Relaxed point defects in AgMg2GaTe4 (I-4)

Each is one defect in a periodic cell, named by the atoms that it adds and removes. Nearby atoms may have rearranged, and its site needn't be the most stable one. Unless it was free, the lattice is the bulk crystal's, which may come from another functional.

One Te vacancy (Ag6Ga6Mg12Te23, charge +2), relaxed in r2SCAN:
47
Lattice="3.1788 -9.5365 -6.3877 3.1788 9.5365 -6.3877 9.5365 -3.1788 6.3877" pbc="T T T"
Mg 6.347 -3.211 -9.704
Ga 9.926 -0.49 -9.123
Mg 5.834 3.623 -9.105
Te 4.634 -4.753 -8.101
Te 7.967 -1.637 -7.968
Te 4.702 1.395 -8.029
Mg 6.71 -5.914 -6.827
Ag 3.247 3.176 -6.46
Ag 9.461 -3.352 -6.285
Mg 6.404 0.014 -6.323
Mg 12.714 -0.023 -6.302
Ag 9.512 3.19 -6.322
Mg 6.348 6.351 -6.328
Te 14.271 -4.637 -4.763
Te 4.851 -1.66 -4.756
Te 11.151 -1.709 -4.765
Te 7.924 1.64 -4.712
Te 4.875 4.641 -4.75
Te 7.794 -4.809 -4.605
Mg 3.172 0.016 -3.251
Mg 9.59 -6.456 -3.197
Ga 12.662 -3.206 -3.23
Ga 6.311 -3.14 -3.174
Mg 9.561 -0.028 -3.154
Ga 6.422 3.157 -3.196
Te 11.154 -10.922 -1.72
Te 11.168 -4.712 -1.678
Te 1.576 -1.69 -1.684
Te 4.875 1.628 -1.677
Te 11.247 1.672 -1.666
Te 7.848 -8.033 -1.572
Te 4.846 -4.689 -1.59
Te 7.853 -1.666 -1.632
Te 7.883 4.704 -1.636
Ag 12.316 6.075 -0.485
Ag 12.719 -6.271 -0.012
Mg 9.553 -3.161 -0.034
Ag 6.431 0.05 0.004
Mg 9.602 3.212 -0.03
Te 11.027 -7.791 1.591
Te 8.027 -4.8 1.604
Te 4.742 -1.494 1.617
Te 11.09 -1.497 1.582
Te 8.083 1.55 1.594
Ga 9.581 0.006 3.098
Ga 9.502 -6.31 3.151
Mg 6.395 -3.202 3.191

One Te vacancy (Ag6Ga6Mg12Te23, charge -2), loosely relaxed in r2SCAN:
47
Lattice="3.1788 -9.5365 -6.3877 3.1788 9.5365 -6.3877 9.5365 -3.1788 6.3877" pbc="T T T"
Mg 6.415 -3.086 -9.606
Ga 9.017 0.473 -9.516
Te 4.693 -4.796 -8.163
Te 4.855 1.517 -8.131
Te 8.02 -1.644 -7.88
Ag 3.274 3.15 -6.45
Mg 6.33 -0.11 -6.369
Mg 5.769 -6.692 -6.349
Ag 9.451 -3.419 -6.244
Ag 3.732 -8.53 -5.934
Te 14.454 -4.452 -4.873
Te 7.629 -4.981 -4.795
Te 11.197 -1.717 -4.776
Te 4.874 4.712 -4.766
Te 4.771 -1.715 -4.704
Te 7.829 1.647 -4.732
Mg 3.616 -6.893 -3.644
Mg 9.497 -6.429 -3.205
Ga 6.306 -3.321 -3.216
Ga 12.799 -3.169 -3.226
Mg 9.53 -0.032 -3.224
Mg 3.152 -0.012 -3.139
Ga 6.317 3.177 -3.148
Te 11.25 -11.065 -1.691
Te 4.769 -4.874 -1.745
Te 11.227 -4.714 -1.728
Te 7.841 -1.74 -1.692
Te 11.226 1.65 -1.667
Te 7.913 4.706 -1.656
Te 4.743 1.7 -1.57
Te 7.99 -8.019 -1.54
Te 1.464 -1.544 -1.49
Mg 9.633 -9.52 0.028
Ag 12.661 -6.448 -0.022
Ag 6.398 -6.347 0.016
Mg 3.264 -3.164 -0.048
Mg 9.552 -3.221 -0.043
Ag 6.275 -0.094 -0.004
Mg 9.676 3.285 -0.008
Te 8.044 1.557 1.512
Te 11.074 -1.522 1.588
Te 8.044 -4.812 1.682
Te 4.501 -1.397 1.687
Te 11.173 -7.97 1.772
Mg 6.271 -3.041 3.102
Ga 9.503 0.04 3.12
Ga 9.638 -6.327 3.235

One Te vacancy (Ag6Ga6Mg12Te23, charge +1, atomic moments summing to 0.5 μB), relaxed in r2SCAN:
47
Lattice="3.1788 -9.5365 -6.3877 3.1788 9.5365 -6.3877 9.5365 -3.1788 6.3877" pbc="T T T"
Mg 6.34 -3.186 -9.728
Mg 5.87 3.601 -9.109
Ga 10.384 -0.959 -8.669
Te 4.646 -4.736 -8.112
Te 7.909 -1.706 -7.983
Te 4.705 1.38 -8.045
Mg 6.855 -5.728 -6.899
Ag 3.242 3.167 -6.496
Ag 3.194 -3.103 -6.375
Mg 6.401 -0.075 -6.361
Mg 12.642 0.06 -6.355
Ag 9.353 -3.433 -6.298
Ag 9.535 3.225 -6.283
Mg 6.374 6.373 -6.308
Te 14.254 -4.629 -4.804
Te 11.135 -1.735 -4.824
Te 7.898 1.622 -4.767
Te 4.861 4.637 -4.782
Te 4.829 -1.648 -4.702
Te 7.782 -4.866 -4.52
Ga 12.65 -3.198 -3.26
Ga 6.32 -3.141 -3.155
Mg 3.151 0.037 -3.203
Mg 9.557 -0.037 -3.224
Ga 6.409 3.135 -3.237
Mg 9.6 -6.499 -3.112
Te 11.111 -10.879 -1.752
Te 11.189 -4.698 -1.663
Te 1.55 -1.679 -1.654
Te 4.876 1.66 -1.664
Te 11.222 1.664 -1.698
Te 7.861 4.704 -1.688
Te 7.803 -7.976 -1.582
Te 4.847 -4.682 -1.575
Te 7.875 -1.649 -1.645
Ag 12.281 6.129 -0.516
Mg 9.578 3.223 -0.071
Mg 9.547 -3.159 -0.031
Ag 6.451 0.06 0
Te 11.024 -7.804 1.612
Te 8.019 -4.754 1.649
Te 11.093 -1.494 1.582
Te 4.682 -1.419 1.554
Te 8.09 1.577 1.593
Mg 6.291 -3.096 3.105
Ga 9.583 0.02 3.098
Ga 9.503 -6.293 3.155

One Mg vacancy (Ag6Ga6Mg11Te24, charge -2), relaxed in r2SCAN:
47
Lattice="3.1788 -9.5365 -6.3877 3.1788 9.5365 -6.3877 9.5365 -3.1788 6.3877" pbc="T T T"
Ag 6.366 -0.013 -12.752
Mg 6.44 -3.072 -9.492
Ga 9.501 -0.077 -9.537
Mg 6.295 3.072 -9.487
Te 4.699 -4.803 -8.01
Te 7.917 -1.316 -7.921
Te 4.79 1.349 -7.911
Ag 9.432 -3.112 -6.503
Ag 3.255 3.131 -6.488
Mg 6.364 -6.357 -6.392
Mg 12.698 0.015 -6.38
Mg 6.349 6.317 -6.388
Ag 3.236 -3.09 -6.266
Ag 9.474 3.078 -6.283
Te 5.027 -1.563 -4.856
Te 7.67 1.566 -4.864
Te 11.16 -1.655 -4.771
Te 4.862 -8.015 -4.734
Te 7.873 -4.694 -4.748
Te 14.215 -4.684 -4.712
Te 4.808 4.72 -4.712
Mg 3.289 -0.075 -3.289
Mg 9.428 0.071 -3.31
Ga 6.431 3.157 -3.255
Mg 9.538 -6.348 -3.204
Ga 6.258 -3.163 -3.245
Ga 12.721 3.162 -3.193
Ga 12.738 -3.062 -3.145
Te 7.885 -8.014 -1.657
Te 11.212 -4.7 -1.653
Te 1.544 -1.658 -1.668
Te 7.879 -1.687 -1.68
Te 11.174 1.642 -1.672
Te 4.836 1.683 -1.671
Te 11.211 -11.039 -1.646
Te 4.838 -4.74 -1.629
Te 7.879 4.71 -1.631
Mg 9.546 -3.178 -0.026
Ag 6.36 -0.006 -0.045
Mg 9.562 3.2 0
Te 8.027 -4.857 1.63
Te 4.701 -1.53 1.63
Te 11.081 -1.522 1.631
Te 8.038 1.508 1.63
Te 11.081 -7.895 1.668
Mg 6.364 -3.186 3.19
Ga 9.588 0.011 3.193

One Mg vacancy (Ag6Ga6Mg11Te24, charge -1, atomic moments summing to 0.6 μB), relaxed in r2SCAN:
47
Lattice="3.1788 -9.5365 -6.3877 3.1788 9.5365 -6.3877 9.5365 -3.1788 6.3877" pbc="T T T"
Ga 9.512 -0.034 -9.558
Mg 6.381 -3.104 -9.525
Mg 6.339 3.107 -9.51
Te 4.69 -4.809 -8.008
Te 7.898 -1.334 -7.957
Te 4.823 1.343 -7.943
Ag 9.438 -3.112 -6.461
Ag 3.262 3.125 -6.461
Mg 6.365 -6.351 -6.391
Mg 6.35 6.328 -6.391
Ag 3.248 -3.09 -6.264
Ag 9.468 3.08 -6.288
Te 7.67 1.565 -4.851
Te 11.182 -1.647 -4.762
Te 5.032 -1.548 -4.844
Te 4.856 -8.013 -4.744
Te 7.864 -4.685 -4.739
Te 14.218 -4.683 -4.743
Te 4.813 4.716 -4.719
Mg 3.275 -0.067 -3.281
Mg 9.429 0.058 -3.295
Mg 9.541 -6.349 -3.199
Ga 6.272 -3.143 -3.225
Ga 12.736 -3.11 -3.167
Ga 6.392 3.142 -3.245
Te 11.221 -11.04 -1.654
Te 1.545 -1.658 -1.669
Te 7.884 -1.681 -1.664
Te 11.193 1.624 -1.667
Te 4.829 1.673 -1.659
Te 7.877 -8.013 -1.644
Te 4.849 -4.725 -1.621
Te 11.22 -4.7 -1.643
Te 7.851 4.721 -1.645
Mg 9.543 -9.52 -0.001
Mg 9.534 -3.19 -0.015
Ag 0.017 -0.009 0.005
Ag 6.357 -0.009 -0.036
Mg 9.545 3.187 0.001
Te 8.015 -4.872 1.642
Te 4.688 -1.523 1.64
Te 11.074 -1.529 1.629
Te 8.028 1.507 1.631
Te 11.092 -7.888 1.668
Ga 9.554 -6.371 3.196
Mg 6.369 -3.174 3.185
Ga 9.582 0.014 3.186

One Ga vacancy (Ag6Ga5Mg12Te24, charge -3), relaxed in r2SCAN:
47
Lattice="3.1788 -9.5365 -6.3877 3.1788 9.5365 -6.3877 9.5365 -3.1788 6.3877" pbc="T T T"
Ag 6.36 -0.002 -12.77
Mg 6.443 -3.26 -9.691
Ga 9.54 -0.048 -9.58
Mg 6.347 3.177 -9.49
Te 4.709 -4.839 -8.024
Te 8.03 -1.561 -8.035
Te 4.689 1.509 -7.937
Mg 6.39 -6.491 -6.449
Ag 3.178 -3.182 -6.382
Ag 9.667 -3.24 -6.43
Mg 12.711 -0.013 -6.391
Ag 9.486 3.042 -6.355
Mg 6.508 0.02 -6.325
Ag 3.206 3.346 -6.333
Mg 6.211 6.33 -6.317
Te 7.844 -4.693 -4.784
Te 4.818 -8.008 -4.689
Te 14.246 -4.697 -4.699
Te 4.841 -1.648 -4.749
Te 11.212 -1.65 -4.707
Te 7.81 1.684 -4.693
Te 4.911 4.668 -4.681
Mg 9.552 -6.361 -3.291
Mg 9.45 0.07 -3.31
Ga 6.34 -3.188 -3.192
Ga 12.757 -3.146 -3.169
Ga 12.664 3.197 -3.194
Mg 3.256 0.085 -3.1
Mg 9.458 6.275 -3.068
Te 11.207 -11.034 -1.666
Te 7.915 -8.019 -1.691
Te 11.179 -4.693 -1.663
Te 1.514 -1.644 -1.691
Te 4.861 1.729 -1.699
Te 11.155 1.667 -1.673
Te 7.841 4.614 -1.706
Te 4.834 -4.672 -1.588
Te 7.866 -1.655 -1.647
Mg 9.51 3.317 -0.078
Mg 9.518 -3.159 0.005
Ag 6.218 0.038 -0.043
Te 7.99 -4.832 1.615
Te 11.063 -1.508 1.629
Te 8.049 1.513 1.568
Te 11.044 -7.888 1.669
Te 4.698 -1.555 1.662
Ga 9.554 0.033 3.166

One Ga vacancy (Ag6Ga5Mg12Te24, charge -2, atomic moments summing to 0.6 μB), relaxed in r2SCAN:
47
Lattice="3.1788 -9.5365 -6.3877 3.1788 9.5365 -6.3877 9.5365 -3.1788 6.3877" pbc="T T T"
Ag 6.353 0.004 -12.768
Mg 6.44 -3.268 -9.611
Ga 9.532 -0.044 -9.575
Mg 6.355 3.178 -9.514
Te 4.708 -4.86 -8.009
Te 8.048 -1.56 -7.994
Te 4.687 1.505 -7.971
Mg 6.407 -6.518 -6.45
Ag 9.673 -3.265 -6.425
Mg 12.712 -0.014 -6.377
Ag 9.53 3.086 -6.385
Mg 6.453 0.029 -6.316
Mg 6.274 6.326 -6.328
Te 7.847 -4.706 -4.792
Te 4.825 -8.02 -4.695
Te 14.266 -4.705 -4.682
Te 4.83 -1.652 -4.748
Te 11.193 -1.659 -4.706
Te 7.845 1.727 -4.725
Te 4.858 4.644 -4.739
Mg 9.542 -6.364 -3.279
Ga 6.348 -3.184 -3.211
Ga 12.74 -3.171 -3.169
Mg 9.452 0.078 -3.244
Ga 12.694 3.204 -3.187
Mg 3.242 0.07 -3.093
Mg 9.483 6.3 -3.081
Te 4.88 1.762 -1.772
Te 11.208 -11.028 -1.656
Te 7.91 -8.031 -1.679
Te 11.169 -4.701 -1.657
Te 1.521 -1.652 -1.655
Te 7.848 4.606 -1.75
Te 4.85 -4.677 -1.611
Te 7.845 -1.645 -1.646
Te 11.158 1.705 -1.643
Ag 6.197 0.074 -0.063
Ag 12.712 -6.363 -0.004
Mg 9.513 -3.157 0
Ag 12.698 0.099 0.01
Mg 9.492 3.339 -0.036
Te 8.005 -4.83 1.633
Te 11.054 -1.52 1.639
Te 8.035 1.515 1.573
Te 11.045 -7.883 1.67
Te 4.699 -1.539 1.661
Ga 9.548 0.033 3.166

One interstitial Te atom (Ag6Ga6Mg12Te25, charge -2), relaxed in r2SCAN:
49
Lattice="3.1788 -9.5365 -6.3877 3.1788 9.5365 -6.3877 9.5365 -3.1788 6.3877" pbc="T T T"
Mg 6.368 -3.156 -9.62
Ga 9.537 -0.046 -9.616
Mg 6.256 3.124 -9.597
Te 4.706 -4.877 -8.043
Te 8.059 -1.542 -8.024
Te 4.553 1.738 -7.833
Mg 6.314 0.018 -6.552
Ag 9.517 -3.376 -6.467
Mg 6.347 -6.462 -6.437
Mg 12.652 -0.083 -6.412
Mg 6.035 6.383 -6.416
Ag 3.257 9.325 -6.447
Ag 3.364 3.533 -6.022
Te 3.29 6.426 -5.952
Te 4.896 -1.707 -4.917
Te 7.851 1.576 -4.866
Te 4.793 -8.084 -4.759
Te 11.043 -1.699 -4.832
Te 7.793 -4.762 -4.747
Te 14.012 -4.331 -4.281
Te 5.3 4.545 -4.205
Mg 3.327 0.185 -3.562
Mg 9.376 -0.109 -3.412
Mg 9.551 -6.334 -3.204
Ga 6.255 -3.218 -3.213
Mg 9.427 6.241 -3.1
Ga 12.434 -2.927 -2.943
Ga 6.678 2.921 -2.903
Te 1.693 -1.519 -2.195
Te 11.051 1.499 -2.004
Te 7.878 -8.041 -1.695
Te 4.676 -4.67 -1.657
Te 7.771 -1.67 -1.693
Te 11.178 -11.151 -1.628
Te 4.872 1.47 -1.571
Te 10.993 -4.635 -1.49
Te 8.15 4.48 -1.329
Ag 6.281 -6.355 -0.107
Ag 12.664 -6.376 -0.085
Mg 9.373 -3.086 0.083
Ag 6.393 -0.087 0.192
Mg 10.049 3.132 0.209
Te 11.02 -7.937 1.534
Te 10.999 -1.33 1.524
Te 7.874 -4.831 1.593
Te 4.629 -1.643 1.649
Te 8.098 1.574 1.655
Ga 9.471 -6.382 3.061
Ga 9.476 -0.017 3.237

One interstitial Te atom (Ag6Ga6Mg12Te25, charge -1, atomic moments summing to 0.7 μB), relaxed in r2SCAN:
49
Lattice="3.1788 -9.5365 -6.3877 3.1788 9.5365 -6.3877 9.5365 -3.1788 6.3877" pbc="T T T"
Mg 6.383 -3.179 -9.569
Ga 9.522 -0.031 -9.62
Mg 6.292 3.147 -9.625
Te 4.708 -4.883 -8.025
Te 8.058 -1.536 -8.019
Te 4.617 1.713 -7.87
Ag 9.508 -3.368 -6.463
Mg 6.335 0 -6.494
Mg 6.339 -6.459 -6.407
Mg 12.654 -0.033 -6.439
Mg 6.091 6.403 -6.419
Ag 3.343 3.584 -6.205
Te 3.306 6.442 -5.925
Te 4.873 -1.696 -4.867
Te 11.062 -1.676 -4.857
Te 4.764 -8.108 -4.782
Te 7.91 1.549 -4.822
Te 7.791 -4.747 -4.742
Te 13.987 -4.411 -4.304
Te 5.255 4.531 -4.28
Mg 3.302 0.198 -3.519
Mg 9.393 -0.169 -3.338
Mg 9.557 -6.316 -3.209
Ga 6.266 -3.215 -3.195
Mg 9.429 6.243 -3.116
Ga 12.468 -2.875 -2.989
Ga 6.608 2.86 -2.946
Te 1.636 -1.477 -2.113
Te 11.091 1.483 -1.937
Te 7.862 -8.013 -1.711
Te 4.681 -4.671 -1.652
Te 11.169 -11.133 -1.638
Te 7.785 -1.707 -1.645
Te 11.066 -4.611 -1.539
Te 4.861 1.462 -1.543
Te 8.068 4.47 -1.409
Ag 6.282 -6.351 -0.102
Ag 12.68 -6.362 -0.083
Ag 12.65 6.112 -0.035
Mg 9.434 -3.122 0.094
Ag 6.408 -0.093 0.196
Mg 9.965 3.128 0.172
Te 11.027 -7.911 1.538
Te 11.032 -1.316 1.514
Te 7.894 -4.846 1.603
Te 4.628 -1.631 1.66
Te 8.091 1.562 1.662
Ga 9.487 -6.377 3.07
Ga 9.501 -0.016 3.231

One interstitial Ag atom (Ag7Ga6Mg12Te24, charge +1), relaxed in r2SCAN:
49
Lattice="3.1788 -9.5365 -6.3877 3.1788 9.5365 -6.3877 9.5365 -3.1788 6.3877" pbc="T T T"
Mg 6.36 -3.186 -9.595
Ga 9.392 -0.001 -9.587
Te 4.742 -4.819 -7.983
Te 7.97 -1.524 -8.004
Te 4.698 1.533 -8.047
Mg 6.278 6.23 -6.519
Mg 6.411 -6.351 -6.381
Ag 3.187 -3.16 -6.381
Ag 9.528 -3.166 -6.375
Mg 6.317 0.014 -6.382
Mg 12.698 -0.005 -6.395
Ag 3.19 3.188 -6.398
Ag 9.447 3.272 -6.279
Ag 3.231 9.385 -6.31
Te 4.812 -7.999 -4.799
Te 11.191 -1.655 -4.752
Te 7.89 -4.678 -4.725
Te 14.195 -4.713 -4.721
Te 4.849 -1.667 -4.734
Te 7.861 1.64 -4.732
Te 4.838 4.678 -4.735
Ag 9.525 -9.547 -3.274
Mg 3.145 -6.358 -3.245
Mg 9.57 -6.299 -3.19
Ga 6.376 -3.154 -3.183
Ga 12.707 -3.149 -3.194
Mg 3.23 0.005 -3.175
Mg 9.526 -0.015 -3.182
Ga 6.358 3.164 -3.193
Te 4.851 -4.735 -1.704
Te 1.515 -1.673 -1.694
Te 11.219 1.658 -1.675
Te 7.848 4.731 -1.668
Te 11.268 -11.083 -1.644
Te 7.794 -7.987 -1.649
Te 11.219 -4.669 -1.629
Te 7.85 -1.635 -1.594
Te 4.89 1.649 -1.6
Mg 9.601 3.27 -0.136
Mg 9.556 -3.148 -0.013
Ag 6.366 0.008 0.163
Te 11.038 -7.865 1.598
Te 8.043 -4.817 1.616
Te 4.524 -1.588 1.602
Te 11.105 -1.526 1.643
Te 8.179 1.599 1.641
Mg 6.338 -3.208 3.145
Ga 9.531 -6.363 3.153
Ga 9.679 0.013 3.21

One interstitial Mg atom (Ag6Ga6Mg13Te24, charge +2), relaxed in r2SCAN:
49
Lattice="3.1788 -9.5365 -6.3877 3.1788 9.5365 -6.3877 9.5365 -3.1788 6.3877" pbc="T T T"
Mg 6.359 -3.186 -9.602
Ga 9.348 -0.015 -9.603
Te 4.729 -4.811 -7.977
Te 7.972 -1.526 -8.002
Te 4.707 1.544 -8.037
Mg 6.287 6.226 -6.535
Mg 6.411 -6.355 -6.397
Ag 3.184 -3.163 -6.371
Ag 9.525 -3.152 -6.374
Mg 6.317 0.02 -6.379
Ag 3.22 3.21 -6.386
Mg 12.697 -0.001 -6.284
Ag 9.475 3.246 -6.299
Ag 3.182 9.396 -6.314
Te 4.809 -8.009 -4.819
Te 7.847 -4.639 -4.752
Te 14.177 -4.715 -4.709
Te 4.834 -1.654 -4.742
Te 11.173 -1.668 -4.729
Te 7.877 1.638 -4.744
Te 4.862 4.698 -4.728
Mg 9.527 -9.543 -3.342
Mg 3.174 -6.367 -3.22
Mg 9.565 -6.133 -3.191
Ga 6.349 -3.127 -3.189
Ga 12.716 -3.131 -3.175
Mg 3.205 -0.002 -3.189
Mg 9.525 -0.004 -3.174
Ga 6.362 3.147 -3.208
Ga 12.728 3.153 -3.201
Mg 9.518 6.146 -3.236
Te 11.182 -11.063 -1.701
Te 7.869 -8.022 -1.715
Te 4.879 -4.735 -1.692
Te 1.505 -1.656 -1.668
Te 11.22 1.65 -1.656
Te 11.242 -4.638 -1.593
Te 7.86 -1.644 -1.608
Te 4.865 1.648 -1.631
Te 7.813 4.69 -1.627
Mg 9.609 3.262 -0.127
Mg 9.547 -3.135 -0.002
Ag 6.359 0.009 0.069
Te 11.072 -7.865 1.632
Te 8.084 -4.869 1.6
Te 4.597 -1.593 1.638
Te 11.104 -1.504 1.629
Te 8.107 1.593 1.673
Ga 9.715 0.018 3.208

One interstitial Mg atom (Ag6Ga6Mg13Te24, charge +1, atomic moments summing to 0.6 μB), relaxed in r2SCAN:
49
Lattice="3.1788 -9.5365 -6.3877 3.1788 9.5365 -6.3877 9.5365 -3.1788 6.3877" pbc="T T T"
Mg 6.352 -3.174 -9.632
Ga 9.318 0.021 -9.636
Te 4.714 -4.78 -8.024
Te 7.895 -1.585 -7.983
Te 4.722 1.553 -8.036
Mg 6.322 6.207 -6.526
Mg 6.368 -6.296 -6.389
Ag 3.209 -3.151 -6.359
Ag 9.508 -3.158 -6.385
Mg 6.293 -0.036 -6.383
Ag 3.197 3.186 -6.388
Mg 12.756 0.042 -6.284
Ag 9.475 3.225 -6.281
Te 4.699 -7.913 -4.921
Te 11.2 -1.659 -4.772
Te 7.849 1.618 -4.751
Te 7.888 -4.672 -4.713
Te 14.167 -4.707 -4.745
Te 4.83 -1.655 -4.679
Te 4.856 4.678 -4.743
Mg 9.406 -9.539 -3.342
Mg 9.518 6.129 -3.286
Mg 3.195 -6.362 -3.227
Ga 6.381 -3.153 -3.174
Ga 12.736 -3.107 -3.193
Mg 9.544 -0.01 -3.215
Ga 6.352 3.141 -3.203
Mg 9.604 -6.14 -3.097
Mg 3.197 0.001 -3.132
Te 11.136 -11.063 -1.737
Te 4.898 -4.759 -1.688
Te 11.208 1.643 -1.661
Te 7.999 -7.927 -1.606
Te 11.29 -4.589 -1.572
Te 1.506 -1.674 -1.636
Te 7.9 -1.64 -1.629
Te 4.853 1.674 -1.593
Te 7.819 4.684 -1.639
Mg 9.576 3.234 -0.117
Mg 9.554 -3.128 0.014
Ag 6.364 -0.017 0.047
Ag 12.675 6.255 0.014
Te 8.105 -4.882 1.602
Te 4.693 -1.714 1.567
Te 11.113 -7.851 1.668
Te 11.098 -1.512 1.665
Te 8.076 1.586 1.683
Ga 9.563 -6.386 3.19
Ga 9.668 0.015 3.219

One interstitial Ga atom (Ag6Ga7Mg12Te24, charge +3), relaxed in r2SCAN:
49
Lattice="3.1788 -9.5365 -6.3877 3.1788 9.5365 -6.3877 9.5365 -3.1788 6.3877" pbc="T T T"
Mg 6.377 -3.222 -9.575
Ga 9.247 -0.059 -9.649
Te 4.75 1.553 -8.063
Te 7.97 -1.55 -7.98
Te 4.766 -4.831 -7.929
Mg 6.283 6.151 -6.663
Mg 6.456 -6.392 -6.388
Ag 9.549 -3.175 -6.38
Ag 3.228 -3.137 -6.372
Mg 6.315 0.018 -6.378
Ag 3.327 3.252 -6.391
Mg 12.681 -0.031 -6.317
Ag 9.436 3.262 -6.305
Ag 3.288 9.06 -6.174
Te 4.768 -8.068 -4.912
Te 7.858 -4.633 -4.759
Te 7.915 1.601 -4.753
Te 14.109 -4.824 -4.662
Te 11.181 -1.686 -4.74
Te 4.852 -1.649 -4.725
Te 4.938 4.729 -4.708
Ga 9.53 -9.559 -3.471
Mg 3.167 -6.393 -3.311
Mg 9.502 6.063 -3.337
Mg 9.609 -6.054 -3.196
Ga 6.374 -3.119 -3.184
Ga 12.732 -3.112 -3.167
Mg 3.247 0.016 -3.178
Mg 9.531 -0.047 -3.16
Ga 6.415 3.12 -3.215
Te 11.099 -11.015 -1.895
Te 7.934 -8.107 -1.895
Te 4.906 -4.807 -1.775
Te 1.508 -1.691 -1.758
Te 11.261 1.603 -1.684
Te 11.28 -4.609 -1.57
Te 7.847 -1.637 -1.552
Te 4.932 1.626 -1.604
Te 7.834 4.691 -1.646
Mg 9.65 3.247 -0.23
Mg 9.59 -3.111 0.012
Ag 6.381 0.013 0.199
Te 11.083 -7.886 1.545
Te 8.117 -4.911 1.529
Te 4.557 -1.63 1.643
Te 11.19 -1.475 1.603
Te 8.158 1.625 1.736
Ga 9.553 -6.446 3.119
Ga 9.826 0.029 3.194

Te in place of one Ag atom (Ag5Ga6Mg12Te25, charge +3), loosely relaxed in r2SCAN:
48
Lattice="3.1788 -9.5365 -6.3877 3.1788 9.5365 -6.3877 9.5365 -3.1788 6.3877" pbc="T T T"
Mg 6.473 -3.251 -9.529
Ga 9.613 -0.13 -9.483
Mg 6.248 3.253 -9.519
Te 4.673 -4.795 -8.034
Te 8.009 -1.524 -7.985
Te 4.705 1.511 -8.01
Mg 6.416 -6.288 -6.51
Ag 9.473 -3.246 -6.362
Te 15.885 -3.194 -6.375
Ag 3.196 3.163 -6.374
Ag 9.512 3.172 -6.386
Mg 6.344 -0.003 -6.338
Mg 12.599 0.071 -6.286
Mg 6.446 6.275 -6.287
Te 11.131 -1.685 -4.766
Te 4.938 -7.939 -4.659
Te 7.813 -4.721 -4.718
Te 4.823 -1.685 -4.738
Te 7.875 1.666 -4.747
Te 4.852 4.662 -4.745
Te 14.13 -4.777 -4.643
Mg 3.282 0.106 -3.263
Ga 12.598 3.117 -3.268
Mg 9.475 6.273 -3.251
Mg 9.543 -6.339 -3.23
Ga 6.347 -3.158 -3.179
Mg 9.493 -0.006 -3.195
Ga 6.387 3.171 -3.202
Ga 12.614 -3.039 -3.113
Te 11.083 -10.901 -1.733
Te 7.867 -7.995 -1.668
Te 4.837 -4.708 -1.662
Te 11.21 -4.705 -1.665
Te 1.647 -1.768 -1.733
Te 7.869 -1.672 -1.637
Te 11.221 1.617 -1.645
Te 4.887 1.668 -1.636
Te 7.85 4.712 -1.636
Mg 9.492 3.116 -0.125
Ag 12.703 -6.328 0.003
Mg 9.536 -3.183 -0.039
Ag 6.409 0.016 -0.02
Te 11.044 -7.839 1.624
Te 8.014 -4.835 1.609
Te 4.739 -1.483 1.625
Te 11.052 -1.53 1.619
Te 8.037 1.533 1.631
Ga 9.649 0.08 3.096

Te in place of one Ag atom (Ag5Ga6Mg12Te25, charge +1), loosely relaxed in r2SCAN:
48
Lattice="3.1788 -9.5365 -6.3877 3.1788 9.5365 -6.3877 9.5365 -3.1788 6.3877" pbc="T T T"
Mg 6.494 -3.277 -9.541
Ga 9.679 -0.148 -9.481
Mg 6.269 3.222 -9.483
Te 4.689 -4.845 -8.058
Te 8.052 -1.56 -7.992
Te 4.684 1.47 -7.982
Mg 6.402 -6.355 -6.485
Ag 3.186 -3.188 -6.389
Mg 6.377 -0.026 -6.367
Ag 3.201 3.223 -6.399
Ag 9.518 -3.279 -6.344
Mg 12.748 -0.07 -6.33
Te 15.407 -2.521 -5.77
Te 4.86 -1.701 -4.771
Te 7.898 1.644 -4.766
Te 4.905 4.698 -4.793
Te 7.848 -4.762 -4.722
Te 11.186 -1.731 -4.747
Te 14.14 -4.776 -4.567
Te 5.044 -7.849 -4.471
Mg 9.496 6.221 -3.358
Mg 9.54 -6.407 -3.193
Ga 6.348 -3.195 -3.194
Mg 3.163 -0.077 -3.232
Mg 9.549 -0.018 -3.216
Ga 6.378 3.149 -3.24
Ga 12.597 -3.162 -3.06
Te 11.043 -10.933 -1.917
Te 7.865 -1.654 -1.671
Te 1.437 -1.626 -1.7
Te 4.835 1.637 -1.713
Te 11.255 1.644 -1.719
Te 7.869 4.693 -1.681
Te 7.905 -8.06 -1.588
Te 4.817 -4.651 -1.618
Te 11.128 -4.734 -1.58
Mg 9.593 3.173 -0.157
Ag 6.315 -6.368 -0.06
Mg 3.117 -3.093 -0.097
Mg 9.48 -3.151 0.002
Ag 6.394 0.06 -0.034
Te 11.088 -7.914 1.608
Te 8.041 -4.914 1.567
Te 4.72 -1.511 1.564
Te 11.092 -1.525 1.584
Te 8.083 1.59 1.566
Ga 9.608 -6.362 3.13
Ga 9.623 0.046 3.05
